Relaxed structures: P4/nmm WO3(001) on P63mc GaN(11-20)

1 cell of WO3(001) on 1 of GaN(11-20), with [010] along [0001]; the film is strained by +4.0% and −2.3% in the plane and +0.0% along its normal. The learned potential PET-MAD placed the film on the substrate, for up to three pairs of terminations. DFT then relaxed up to 6 Å on each side of the interface, with the rest of the substrate held and the rest of the film rigid, and the same atoms of each slab alone.

The interface (24 Ga, 24 N, 36 O and 12 W atoms), relaxed in r2SCAN+rVV10:
96
Lattice="5.1828 0 0 0 5.512 0 0 0 56" pbc="T T F"
N 3.25 0.934 6.614
N 0.658 4.575 6.614
Ga 5.057 0.725 6.842
Ga 2.465 4.783 6.84
N 0.642 1.835 8.201
Ga 2.592 1.857 8.162
N 3.233 3.675 8.2
Ga 5.181 3.653 8.162
N 3.223 0.927 9.79
Ga 5.177 0.911 9.818
N 0.632 4.583 9.79
Ga 2.586 4.6 9.818
N 0.639 1.837 11.385
Ga 2.591 1.837 11.385
Ga 0 3.675 11.385
N 3.23 3.675 11.385
Ga 0 0.919 12.976
N 3.23 0.919 12.976
N 0.639 4.593 12.976
Ga 2.591 4.593 12.976
N 0.639 1.837 14.567
Ga 2.591 1.837 14.567
Ga 0 3.675 14.567
N 3.23 3.675 14.567
Ga 0 0.919 16.158
N 3.23 0.919 16.158
N 0.639 4.593 16.158
Ga 2.591 4.593 16.158
N 0.639 1.837 17.75
Ga 2.591 1.837 17.75
Ga 0 3.675 17.75
N 3.23 3.675 17.75
Ga 0.002 0.916 19.343
N 3.233 0.912 19.33
N 0.639 4.593 19.33
Ga 2.59 4.589 19.344
N 0.638 1.831 20.923
Ga 2.59 1.837 20.906
Ga 0.002 3.672 20.924
N 3.229 3.674 20.927
N 3.245 0.903 22.512
N 0.649 4.6 22.501
Ga 0.013 0.913 22.565
Ga 2.594 4.598 22.561
Ga 2.473 2.007 23.874
Ga 5.136 3.587 24.003
N 0.66 1.85 24.088
N 3.275 3.656 24.088
O 0.683 4.618 25.517
W 0.901 4.733 27.233
O 2.141 0.612 27.286
O 2.138 3.315 27.408
O 4.692 0.593 27.482
O 4.702 3.294 27.512
W 3.478 1.97 27.796
O 0.849 4.712 29.4
O 3.36 1.923 29.513
W 0.824 4.699 31.171
O 4.694 0.55 31.418
O 2.103 0.574 31.421
O 2.124 3.327 31.42
O 4.716 3.31 31.422
W 3.411 1.941 31.662
O 0.822 4.697 33.343
O 3.413 1.942 33.415
W 0.819 4.697 35.096
O 4.694 0.55 35.337
O 2.103 0.574 35.34
O 2.124 3.327 35.339
O 4.716 3.31 35.341
W 3.411 1.941 35.581
O 3.413 1.942 37.335
O 0.822 4.697 37.262
W 0.819 4.697 39.016
O 4.694 0.55 39.256
O 2.103 0.574 39.259
O 2.124 3.327 39.259
O 4.716 3.31 39.26
W 3.411 1.941 39.501
O 0.822 4.697 41.182
O 3.413 1.942 41.254
W 0.819 4.697 42.935
O 4.694 0.55 43.176
O 2.103 0.574 43.179
O 2.124 3.327 43.178
O 4.716 3.31 43.179
W 3.411 1.941 43.42
O 3.412 1.943 45.174
O 0.822 4.696 45.17
W 0.833 4.703 46.885
O 2.093 0.532 47.267
O 4.717 0.523 47.277
O 2.092 3.347 47.276
O 4.723 3.344 47.282
W 3.427 1.948 47.533
O 3.408 1.94 49.215

The strained slab of P4/nmm WO3(001) alone (36 O and 12 W atoms), relaxed in r2SCAN+rVV10:
48
Lattice="5.1828 0 0 0 5.512 0 0 0 38.4" pbc="T T F"
O 0.755 4.682 7.333
W 0.875 4.682 9.014
O 2.095 0.588 9.237
O 2.095 3.263 9.236
O 4.647 0.573 9.32
O 4.646 3.279 9.319
W 3.45 1.926 9.674
O 0.817 4.681 11.315
O 3.378 1.926 11.399
W 0.811 4.683 13.062
O 4.684 0.535 13.324
O 2.093 0.559 13.327
O 2.114 3.312 13.326
O 4.706 3.295 13.328
W 3.401 1.926 13.568
O 0.812 4.682 15.249
O 3.403 1.927 15.322
W 0.809 4.682 17.003
O 4.684 0.535 17.243
O 2.093 0.559 17.246
O 2.114 3.312 17.246
O 4.706 3.295 17.247
W 3.401 1.926 17.488
O 3.403 1.927 19.241
O 0.812 4.682 19.169
W 0.809 4.682 20.922
O 4.684 0.535 21.163
O 2.093 0.559 21.166
O 2.114 3.312 21.165
O 4.706 3.295 21.167
W 3.401 1.926 21.407
O 0.812 4.682 23.088
O 3.403 1.927 23.16
W 0.809 4.682 24.841
O 4.684 0.535 25.082
O 2.093 0.559 25.085
O 2.114 3.312 25.084
O 4.706 3.295 25.086
W 3.401 1.926 25.326
O 3.401 1.928 27.08
O 0.812 4.681 27.076
W 0.823 4.688 28.791
O 2.083 0.517 29.174
O 4.707 0.508 29.183
O 2.082 3.332 29.182
O 4.713 3.329 29.188
W 3.417 1.933 29.439
O 3.397 1.925 31.121
